Relaxed point defects in AuCu3Al4O8 (R-3m)

Each is one defect in a periodic cell, named by the atoms that it adds and removes. Nearby atoms may have rearranged, and its site needn't be the most stable one. Unless it was free, the lattice is the bulk crystal's, which may come from another functional.

N in place of one O atom (Al24Au6Cu18NO47, charge +1), loosely relaxed in HSE06:
96
Lattice="2.8519 8.2326 -5.7767 -5.7037 6.5861 5.7767 5.7037 6.5861 5.7767" pbc="T T T"
Au 2.852 8.234 -5.762
N 2.85 8.234 -3.841
Al 1.424 4.117 -2.879
Al 2.853 6.607 -2.918
Al 1.444 9.047 -2.917
Al 4.259 9.045 -2.917
Al 0.002 11.527 -2.876
Al 2.854 11.529 -2.87
Al 5.702 11.528 -2.88
O 0.006 9.879 -1.972
O 1.402 7.395 -1.879
O 2.852 9.909 -1.88
O 1.422 12.358 -1.888
O 4.284 12.36 -1.889
Cu 1.413 2.47 0.011
Cu -0.002 4.948 0.015
Au 2.85 4.94 -0.001
Cu -1.427 7.407 0.014
Cu 1.406 7.398 0.011
Au 0.006 9.877 0.002
Cu 2.852 9.9 0.011
Au 5.699 9.882 0
Cu 1.436 12.343 0.015
Cu 4.271 12.346 0.015
Cu -1.428 12.356 0.012
Cu 7.13 12.359 0.01
Cu -0.009 14.818 0.014
Au 2.853 14.819 0.015
Cu 5.713 14.816 0.013
O -1.436 2.506 1.91
O 1.436 2.507 1.908
O 0 4.946 1.923
O -1.426 7.408 1.92
O 1.427 7.408 1.918
O 4.268 7.416 1.905
O -2.852 9.87 1.918
O 2.855 9.876 1.919
O -1.401 12.321 1.905
O 1.43 12.346 1.92
O 4.277 12.347 1.921
O 7.107 12.322 1.907
O 0.036 14.813 1.91
O 5.671 14.812 1.912
O 2.856 4.945 1.984
O 0.003 9.871 1.984
O 5.703 9.872 1.985
O 2.854 14.82 1.994
Al -1.425 5.762 2.902
Al 1.428 5.762 2.9
Al -2.85 8.234 2.897
Al 0.002 8.232 2.9
Al 2.853 8.232 2.894
Al -1.426 10.702 2.897
Al 1.427 10.7 2.899
Al 4.281 10.7 2.9
Al 0.001 13.172 2.903
Al 2.853 13.169 2.902
Al 5.705 13.17 2.907
Al 1.424 15.642 2.9
Al 4.281 15.641 2.902
Al 2.853 18.111 2.894
O 0 6.589 3.813
O -2.853 11.531 3.798
O 2.854 11.518 3.812
O -0.007 16.465 3.8
O -2.858 6.591 3.885
O 2.859 6.588 3.884
O -4.28 9.049 3.884
O 1.431 9.05 3.881
O 4.28 9.045 3.885
O -1.426 9.054 3.881
O 0.006 11.516 3.879
O 5.699 11.515 3.884
O -1.401 13.979 3.892
O 1.433 13.991 3.885
O 4.273 13.991 3.889
O 2.852 16.467 3.881
O 1.432 18.94 3.882
O 4.274 18.94 3.887
Cu -1.414 9.065 5.788
Cu 1.418 9.064 5.79
Cu 4.289 9.054 5.79
Cu 0.003 11.513 5.781
Au 2.854 11.521 5.791
Cu -1.415 13.987 5.779
Cu 1.434 13.996 5.783
Cu 2.852 16.454 5.788
O -1.421 9.062 7.694
O 1.425 9.061 7.697
O 0.002 11.516 7.684
O 1.437 14.002 7.683
O 2.849 11.531 7.769
Al -1.421 12.353 8.661
Al 1.42 12.353 8.665
Al -0.001 14.812 8.661
O 0 13.173 9.548

N in place of one O atom (Al24Au6Cu18NO47, atomic moments summing to 1.1 μB), relaxed in HSE06:
96
Lattice="2.8519 8.2326 -5.7767 -5.7037 6.5861 5.7767 5.7037 6.5861 5.7767" pbc="T T T"
N 2.852 8.231 -3.85
Al 1.448 9.041 -2.928
Al 0.004 11.524 -2.888
Al 2.854 11.524 -2.881
O 0.007 9.875 -1.996
O 1.4 7.39 -1.892
O 2.853 9.909 -1.892
O 1.425 12.357 -1.899
O 4.282 12.358 -1.901
Cu 1.413 2.467 0
Cu 0.001 4.942 0.004
Cu -1.424 7.403 0.003
Cu 1.41 7.398 0.001
Au 0.004 9.876 -0.009
Cu 2.853 9.894 0.001
Cu 1.434 12.339 0.005
Cu 4.276 12.339 0.004
Cu -1.431 12.352 0
Au -2.849 14.814 -0.002
Cu -0.014 14.814 0.002
Au 2.855 14.817 0.004
Cu 5.723 14.808 0.002
O -1.434 2.506 1.901
O 1.437 2.507 1.9
O 0.001 4.942 1.914
O -1.426 7.405 1.911
O 1.429 7.405 1.91
O 4.27 7.41 1.897
O -2.851 9.867 1.907
O 2.853 9.872 1.91
O -1.398 12.317 1.898
O 1.431 12.344 1.91
O 4.277 12.344 1.911
O 7.102 12.318 1.9
O 0.039 14.808 1.899
O 5.669 14.807 1.901
O 2.856 4.943 1.979
O 0.006 9.867 1.98
O 5.701 9.868 1.979
O 2.855 14.815 1.985
Al -2.851 13.193 2.847
Al -1.446 15.628 2.847
Al 2.852 3.293 2.885
Al -1.425 5.76 2.891
Al 1.429 5.759 2.888
Al -2.851 8.231 2.884
Al 0.002 8.229 2.887
Al 2.854 8.228 2.881
Al -1.423 10.698 2.884
Al 1.428 10.696 2.887
Al 4.281 10.695 2.887
Al 7.127 10.698 2.885
Al 0.001 13.168 2.892
Al 2.854 13.166 2.892
Al 5.705 13.166 2.895
Al 1.427 15.637 2.889
Al 4.281 15.636 2.89
O 0.002 6.586 3.797
O -2.852 11.528 3.775
O 2.854 11.514 3.794
O -0.005 16.462 3.776
O -2.856 6.588 3.873
O 2.859 6.586 3.872
O -4.277 9.045 3.87
O -1.427 9.048 3.869
O 1.433 9.044 3.87
O 4.278 9.041 3.871
O 0.008 11.512 3.867
O 5.697 11.511 3.873
O -1.398 13.975 3.88
O 1.434 13.986 3.871
O 4.274 13.986 3.876
O 2.854 16.466 3.868
O 1.433 18.935 3.868
O 4.274 18.934 3.871
Cu 4.295 9.047 5.778
Cu -1.42 9.063 5.776
Cu 1.424 9.059 5.778
Au -2.853 11.526 5.765
Cu 0.003 11.512 5.77
Au 2.857 11.516 5.779
Cu -1.415 13.985 5.769
Cu 1.434 13.992 5.772
Au -0.003 16.461 5.766
Cu 2.853 16.451 5.776
Cu 1.429 18.937 5.776
O -1.419 9.057 7.682
O 1.424 9.057 7.684
O 0.003 11.512 7.674
O 1.437 13.996 7.675
O 2.851 11.528 7.765
Al 0.001 9.874 8.66
Al -1.421 12.347 8.651
Al 1.422 12.348 8.654
Al 0 14.81 8.651
O 0.001 13.169 9.532
